Relaxed surfaces of Nb5Co (Cmmm)

Miller indices refer to the conventional cell with roughly a = 4.6 Å, b = 13.5 Å, c = 3.3 Å. A slab's termination, or an adsorbate's site, needn't be the most stable one. Unless it was free, the lattice is the bulk crystal's, which may come from another functional.

A (010) slab (2 Co and 10 Nb atoms), relaxed in r2SCAN with the first 4 atoms held:
12
Lattice="3.2495 0 0 0 4.5784 0 0 0 26.064" pbc="T T F"
Nb 1.625 2.289 11.909
Nb 0 0 11.958
Co 1.625 0 14.105
Nb 0 2.289 14.105
Nb 0 0 7.398
Co 1.625 2.289 7.607
Nb 0 2.289 9.518
Nb 1.625 0 9.556
Nb 0 0 16.241
Nb 1.625 2.289 16.309
Nb 1.625 0 18.591
Nb 0 2.289 18.578

A (131) slab (5 Co and 25 Nb atoms), relaxed in r2SCAN:
30
Lattice="5.6143 0 0 0.014 7.8037 0 0 0 23.9947" pbc="T T F"
Nb 0.963 2.545 7.461
Nb 3.737 2.629 7.504
Nb 1.834 5.055 7.482
Nb 0.032 7.641 7.491
Nb 2.815 7.676 7.461
Co 4.613 5.037 7.774
Co 2.824 3.78 9.611
Nb 4.682 1.21 9.704
Nb 0.012 3.754 9.706
Nb 0.952 6.339 9.699
Nb 3.738 6.316 9.676
Nb 1.882 1.264 9.752
Co 0.912 2.405 11.997
Nb 3.72 2.405 11.997
Nb 1.844 4.927 11.954
Nb 4.643 4.964 11.958
Nb 2.81 7.649 12.037
Nb 5.609 7.686 12.04
Nb 5.558 3.545 14.242
Nb 1.813 1.055 14.289
Nb 2.757 3.6 14.291
Nb 0.887 6.274 14.296
Nb 3.716 6.297 14.319
Co 4.615 1.03 14.384
Co 2.84 7.576 16.221
Nb 3.702 2.181 16.491
Nb 0.861 2.264 16.534
Nb 4.638 4.937 16.534
Nb 1.807 4.972 16.504
Nb 5.619 7.558 16.512

A (110) slab (8 Co and 40 Nb atoms), relaxed in r2SCAN:
48
Lattice="3.2495 0 0 0 14.1899 0 0 0 32.114" pbc="T T F"
Co 1.625 0.732 7.991
Nb 0 5.745 8.208
Nb 0 12.915 8.249
Nb 1.625 3.636 8.726
Nb 1.625 10.712 8.796
Nb 0 1.517 9.634
Nb 0 8.666 9.554
Nb 1.625 6.506 10.213
Nb 1.625 13.519 10.389
Nb 0 4.274 10.971
Nb 0 11.31 11.067
Co 1.625 2.22 11.684
Co 1.625 9.319 11.687
Nb 0 7.29 12.391
Nb 0 0.151 12.467
Nb 1.625 5.046 13.143
Nb 1.625 12.089 13.252
Nb 0 2.975 13.855
Nb 0 10.03 13.931
Nb 1.625 0.887 14.603
Nb 1.625 7.971 14.598
Nb 0 5.732 15.337
Nb 0 12.814 15.398
Co 1.625 3.713 16.004
Co 1.625 10.768 16.11
Nb 0 1.667 16.716
Nb 0 8.749 16.777
Nb 1.625 6.51 17.516
Nb 1.625 13.594 17.511
Nb 0 4.451 18.183
Nb 0 11.506 18.259
Nb 1.625 2.392 18.862
Nb 1.625 9.435 18.971
Nb 0 0.14 19.647
Nb 0 7.191 19.723
Co 1.625 5.162 20.427
Co 1.625 12.261 20.43
Nb 0 3.171 21.047
Nb 0 10.207 21.143
Nb 1.625 0.962 21.725
Nb 1.625 7.975 21.901
Nb 0 12.964 22.48
Nb 0 5.815 22.56
Nb 1.625 3.769 23.318
Nb 1.625 10.845 23.388
Nb 0 1.566 23.866
Nb 0 8.736 23.906
Co 1.625 13.749 24.123

A (151) slab (12 Co and 60 Nb atoms), relaxed in r2SCAN:
72
Lattice="5.6143 0 0 -1.8249 18.8664 0 0 0 26.0988" pbc="T T F"
Nb -1.678 18.619 7.692
Co 2.848 0.089 7.832
Nb 3.817 2.432 8.088
Nb 0.964 2.467 8.05
Nb 2.773 12.057 8.147
Nb 0.016 12.046 8.157
Nb 0.902 14.51 8.641
Nb 1.895 5.099 8.697
Nb 4.731 5.1 8.665
Nb 3.717 14.652 8.712
Nb 0 7.474 9.245
Nb 1.798 17.017 9.199
Co -1.04 17.001 9.387
Co 2.672 7.382 9.55
Nb 3.751 10.023 9.803
Nb 0.955 10.07 9.818
Nb 1.93 0.662 9.943
Nb 4.764 0.661 9.951
Nb 2.874 3.27 10.548
Nb 0.075 3.308 10.591
Nb -0.913 12.671 10.559
Nb 1.886 12.743 10.643
Co 2.938 15.29 10.95
Co 0.936 5.742 11.108
Nb 3.746 5.753 11.124
Nb 0.052 15.149 11.127
Nb 1.849 8.213 11.717
Nb 4.687 8.23 11.725
Nb 0.975 17.636 11.757
Nb 3.762 17.649 11.771
Nb 0.961 1.395 12.526
Nb -0.02 10.793 12.498
Nb 2.788 10.778 12.453
Nb 3.768 1.485 12.564
Co 4.819 4.008 12.921
Nb 3.697 13.277 13.005
Nb 1.932 3.857 13.094
Co 0.809 13.126 13.178
Nb 1.86 15.649 13.535
Nb 0.034 6.341 13.6
Nb 2.84 6.356 13.645
Nb -0.947 15.739 13.573
Nb 0.042 18.351 14.327
Nb 2.828 18.364 14.342
Nb 0.942 8.904 14.374
Nb 3.779 8.921 14.382
Nb -0.039 1.985 14.971
Co -0.922 11.392 14.99
Nb 1.882 11.381 14.974
Co 2.691 1.844 15.148
Nb 3.742 4.39 15.456
Nb 0.927 4.463 15.54
Nb -0.061 13.826 15.508
Nb 2.755 13.864 15.551
Nb 0.865 16.473 16.147
Nb 3.698 16.472 16.156
Nb 1.877 7.111 16.296
Nb 4.674 7.064 16.281
Co 2.956 9.751 16.548
Co 1.054 0.133 16.712
Nb 3.831 0.117 16.9
Nb 0.014 9.66 16.854
Nb 1.911 2.482 17.387
Nb 0.898 12.033 17.433
Nb 3.734 12.035 17.402
Nb 4.726 2.623 17.458
Nb -0.002 5.087 17.942
Nb 2.855 5.077 17.951
Nb -0.95 14.667 18.048
Nb 1.811 14.702 18.01
Co 2.781 17.045 18.267
Nb -0.133 17.381 18.406

A (041) slab (10 Co and 50 Nb atoms), relaxed in r2SCAN:
60
Lattice="4.5784 0 0 0 18.6906 0 0 0 26.4554" pbc="T T F"
Nb 0 0.013 7.709
Nb 0 2.904 7.907
Nb 2.289 12.236 7.967
Nb 0 5.668 8.285
Nb 2.289 15.401 8.673
Co 2.289 17.967 8.657
Co 0 8.115 8.932
Nb 0 10.88 8.867
Nb 2.289 1.759 8.975
Nb 2.289 4.487 9.314
Nb 0 13.698 9.251
Nb 2.289 7.143 9.59
Nb 0 16.57 9.612
Nb 2.289 9.853 9.961
Nb 0 0.65 10.156
Nb 2.289 12.628 10.527
Nb 0 3.504 10.666
Co 0 6.14 10.668
Co 2.289 15.17 11.026
Nb 2.289 17.908 11.143
Nb 0 8.689 11.251
Nb 0 11.466 11.657
Nb 2.289 2.24 11.78
Nb 0 14.199 11.981
Nb 2.289 4.962 12.064
Nb 2.289 7.588 12.366
Nb 0 16.886 12.434
Nb 0 1.011 12.865
Nb 2.289 10.435 12.952
Co 2.289 13.141 13.038
Co 0 3.596 13.417
Nb 0 6.302 13.503
Nb 2.289 15.726 13.59
Nb 2.289 18.541 14.021
Nb 0 9.149 14.089
Nb 0 11.775 14.391
Nb 2.289 2.538 14.474
Nb 0 14.497 14.675
Nb 2.289 5.271 14.798
Nb 2.289 8.048 15.204
Nb 0 17.519 15.313
Co 0 1.567 15.429
Co 2.289 10.597 15.787
Nb 2.289 13.232 15.79
Nb 0 4.109 15.929
Nb 2.289 16.087 16.299
Nb 0 6.884 16.495
Nb 2.289 0.167 16.843
Nb 0 9.594 16.865
Nb 0 12.25 17.142
Nb 2.289 3.039 17.205
Co 2.289 8.622 17.523
Nb 0 14.978 17.48
Nb 2.289 5.857 17.588
Nb 0 1.336 17.782
Co 0 17.461 17.798
Nb 2.289 11.069 18.171
Nb 0 4.501 18.488
Nb 2.289 13.833 18.548
Nb 2.289 16.724 18.746

A (111) slab (5 Co and 25 Nb atoms), relaxed in r2SCAN:
30
Lattice="5.6143 0 0 -1.8668 6.8449 0 0 0 26.9477" pbc="T T F"
Nb 1.928 1.605 7.608
Nb 4.761 1.753 7.554
Nb 2.024 6.257 8.245
Co -0.938 6.322 8.639
Nb 0.926 3.874 9.079
Nb 3.756 3.896 9.095
Nb 0.007 1.344 10.045
Nb 2.834 1.375 10.024
Co 2.815 5.8 10.77
Nb 0.036 5.799 10.862
Nb -0.936 3.435 11.741
Nb 1.875 3.478 11.758
Nb 3.721 0.827 12.602
Nb 0.921 0.87 12.603
Co 0.912 5.306 13.474
Nb 3.72 5.306 13.474
Nb -0.029 2.94 14.346
Nb 2.771 2.898 14.344
Nb 1.816 0.289 15.189
Nb 4.628 0.333 15.207
Nb 1.789 4.813 16.086
Co -0.991 4.813 16.178
Nb 0.858 2.393 16.924
Nb 3.685 2.424 16.902
Nb 0.899 6.738 17.869
Nb 3.683 6.716 17.853
Co 2.763 4.29 18.309
Nb -0.2 4.355 18.702
Nb 1.764 2.163 19.34
Nb 4.545 2.014 19.394

A (101) slab (8 Co and 40 Nb atoms), relaxed in r2SCAN:
48
Lattice="5.6143 0 0 0 13.431 0 0 0 24.0546" pbc="T T F"
Nb 4.437 2.174 7.467
Nb 4.437 11.257 7.467
Nb 1.792 1.829 7.575
Nb 1.709 6.715 7.558
Nb 1.792 11.602 7.575
Co 4.632 6.715 7.892
Nb 2.771 4.467 8.646
Nb 2.771 8.964 8.646
Nb 5.571 4.488 8.668
Nb 5.571 8.943 8.668
Nb 5.384 0 8.756
Co 2.726 0 8.907
Co 0.89 6.715 9.825
Nb 0.87 2.191 10.01
Nb 3.668 6.715 10.041
Nb 0.87 11.24 10.01
Nb 3.673 2.234 10.061
Nb 3.673 11.197 10.061
Co 4.531 0 11.217
Nb 1.812 0 11.412
Nb 4.679 4.532 11.352
Nb 1.865 4.621 11.364
Nb 1.865 8.81 11.364
Nb 4.679 8.899 11.352
Nb 0.082 6.715 12.643
Nb 0.03 2.094 12.691
Nb 2.83 2.184 12.703
Nb 2.83 11.247 12.703
Nb 0.03 11.337 12.691
Co 2.978 6.715 12.838
Nb 3.841 0 14.014
Nb 1.024 4.524 14.045
Nb 3.836 4.482 13.994
Nb 1.024 8.907 14.045
Nb 3.836 8.949 13.994
Co 1.005 0 14.229
Co 4.783 6.715 15.147
Nb 2.125 6.715 15.299
Nb 1.938 2.228 15.387
Nb 4.738 2.248 15.409
Nb 1.938 11.203 15.387
Nb 4.738 11.183 15.409
Co 2.877 0 16.163
Nb 0.186 0 16.497
Nb 0.103 4.887 16.479
Nb 0.103 8.544 16.479
Nb 3.072 4.542 16.588
Nb 3.072 8.889 16.588
